Relaxed structures from a DFT study of the MnP-type NiSi(010) / 7 atomic planes of N-terminated rock-salt TiN(111) / MnP-type NiSi(010) junction

They can include metastable forms and reference structures, such as a clean host or a free molecule. Learned potentials proposed many of the starting structures, and made any amorphous part.

One of the parted halves (56 Ni and 56 Si atoms), relaxed in r2SCAN with the first 48 atoms held:
112
Lattice="10.4115 0 0 -0.1383 11.0209 0 0 0 44" pbc="T T F"
Si 3.281 1.083 33.548
Si 8.486 1.083 33.548
Si 0.649 2.925 33.548
Si 5.855 2.925 33.548
Ni 4.131 4.416 33.548
Ni 9.337 4.416 33.548
Ni 1.514 5.104 33.548
Ni 6.72 5.104 33.548
Si 3.211 6.594 33.548
Si 8.417 6.594 33.548
Si 0.58 8.436 33.548
Si 5.785 8.436 33.548
Ni 4.062 9.926 33.548
Ni 9.267 9.926 33.548
Ni 1.445 10.615 33.548
Ni 6.651 10.615 33.548
Si 5.147 0.175 35.209
Si 10.353 0.175 35.209
Ni 1.638 1.664 35.209
Ni 6.844 1.664 35.209
Ni 4.228 2.353 35.209
Ni 9.433 2.353 35.209
Si 2.504 3.844 35.209
Si 7.71 3.844 35.209
Si 5.078 5.685 35.209
Si 10.284 5.685 35.209
Ni 1.569 7.175 35.209
Ni 6.775 7.175 35.209
Ni 4.159 7.864 35.209
Ni 9.364 7.864 35.209
Si 2.435 9.354 35.209
Si 7.641 9.354 35.209
Si 3.281 1.083 36.87
Si 8.486 1.083 36.87
Si 0.649 2.925 36.87
Si 5.855 2.925 36.87
Ni 4.131 4.416 36.87
Ni 9.337 4.416 36.87
Ni 1.514 5.104 36.87
Ni 6.72 5.104 36.87
Si 3.211 6.594 36.87
Si 8.417 6.594 36.87
Si 0.58 8.436 36.87
Si 5.785 8.436 36.87
Ni 4.062 9.926 36.87
Ni 9.267 9.926 36.87
Ni 1.445 10.615 36.87
Ni 6.651 10.615 36.87
Si 3.306 1.007 26.993
Si 8.514 1.006 26.997
Si 0.658 3.004 27.002
Si 5.863 3.007 27.006
Si 3.235 6.512 26.996
Si 8.445 6.51 26.994
Si 0.589 8.52 27
Si 5.793 8.524 27.008
Ni 4.102 4.414 27.061
Ni 9.31 4.413 27.06
Ni 1.491 5.105 27.072
Ni 6.699 5.104 27.071
Ni 4.032 9.929 27.06
Ni 9.242 9.929 27.058
Ni 1.423 10.62 27.069
Ni 6.629 10.621 27.073
Si 5.163 0.18 28.577
Si 10.371 0.178 28.577
Ni 1.637 1.678 28.591
Ni 6.843 1.678 28.591
Ni 4.223 2.343 28.599
Ni 9.431 2.342 28.601
Si 2.52 3.842 28.58
Si 7.729 3.842 28.58
Si 5.095 5.689 28.575
Si 10.301 5.687 28.577
Ni 1.567 7.19 28.588
Ni 6.775 7.189 28.585
Ni 4.154 7.853 28.595
Ni 9.363 7.852 28.595
Si 2.451 9.354 28.578
Si 7.661 9.353 28.576
Si 3.283 1.073 30.235
Si 8.489 1.073 30.235
Si 0.654 2.934 30.233
Si 5.859 2.935 30.232
Si 3.214 6.585 30.233
Si 8.42 6.585 30.233
Si 0.584 8.443 30.231
Si 5.79 8.443 30.229
Ni 4.132 4.417 30.262
Ni 9.337 4.417 30.264
Ni 1.514 5.106 30.263
Ni 6.72 5.106 30.262
Ni 4.063 9.926 30.262
Ni 9.268 9.926 30.263
Ni 1.445 10.615 30.264
Ni 6.651 10.614 30.261
Si 5.149 0.185 31.901
Si 10.354 0.185 31.902
Ni 1.648 1.666 31.893
Ni 6.853 1.666 31.892
Ni 4.237 2.352 31.891
Ni 9.443 2.352 31.892
Si 2.504 3.834 31.901
Si 7.71 3.835 31.901
Si 5.079 5.696 31.901
Si 10.285 5.697 31.902
Ni 1.579 7.177 31.892
Ni 6.784 7.177 31.892
Ni 4.168 7.862 31.891
Ni 9.374 7.862 31.892
Si 2.435 9.344 31.902
Si 7.64 9.345 31.901
